Ca2NbN3 (Cmc21)

The starting structure is a guess, made by putting other elements into a known structure and scaling its cell.

Structure relaxed by HSE06 in our DFT code. Relaxed separately: r2SCAN (our DFT code), the machine-learned potential MACE-MPA-0 and PBEsol (our DFT code).

Computing times, on virtual CPUs of a shared AMD EPYC server
Method | k-points | One run
HSE06 (our DFT code) | 5×5×6 | 78 s on 4 CPUs
HSE06 (VASP) | 2×2×3 | not given
PBEsol (our DFT code) | 5×5×6 | 64 s on 1 CPU
r2SCAN (our DFT code) | 5×5×6 | 82 s on 1 CPU
r2SCAN+D3(BJ)-ATM (our DFT code) | 5×5×6 | 38 s on 1 CPU
r2SCANh (our DFT code) | 2×2×3 | 64 s on 1 CPU
MACE-MPA-0 | n/a | under 1 s on 1 CPU
One run is the wall time to compute the 12-atom cell from scratch, at fixed geometry with those k-points, plus any analysis of its bands, orbitals and charges, which differs between methods. Semilocal runs correct the energies, forces and stresses of HSE06 (VASP) and r2SCANh (our DFT code) for a coarse k-mesh, and a single run's time leaves them out.

Property | Method and value
Formation energy (eV/atom) | HSE06 gives −1.245, r2SCAN gives −1.415, MACE-MPA-0 gives −1.235, PBEsol gives −1.289
Bulk modulus (GPa) | MACE-MPA-0 gives 88, PBEsol gives 94
Shear modulus (GPa) | MACE-MPA-0 gives 41, PBEsol gives 39

mTASK in the program VASP has no result, as it failed a test of convergence.

At 0 K, PBEsol finds no imaginary vibration at the zone centre.

The crystal is orthorhombic (Cmc21). Its primitive cell in extended XYZ format, in Å:
12
Lattice="-5.6603 -3.3493 0 -5.6603 3.3493 0 0 0 -5.1063" pbc="T T T"
N -5.66 -0.842 -0.637
N -5.66 0.842 -3.191
N -4.053 -2.065 -2.866
N -7.268 2.065 -0.313
N -7.268 -2.065 -2.866
N -4.053 2.065 -0.313
Ca -3.801 -2.249 -0.197
Ca -7.519 2.249 -2.75
Ca -7.519 -2.249 -0.197
Ca -3.801 2.249 -2.75
Nb -5.66 -1.069 -2.579
Nb -5.66 1.069 -0.026

Ca has 5 N at 2.37 to 2.69 Å; Nb has 4 N at 1.91 to 2.01 Å.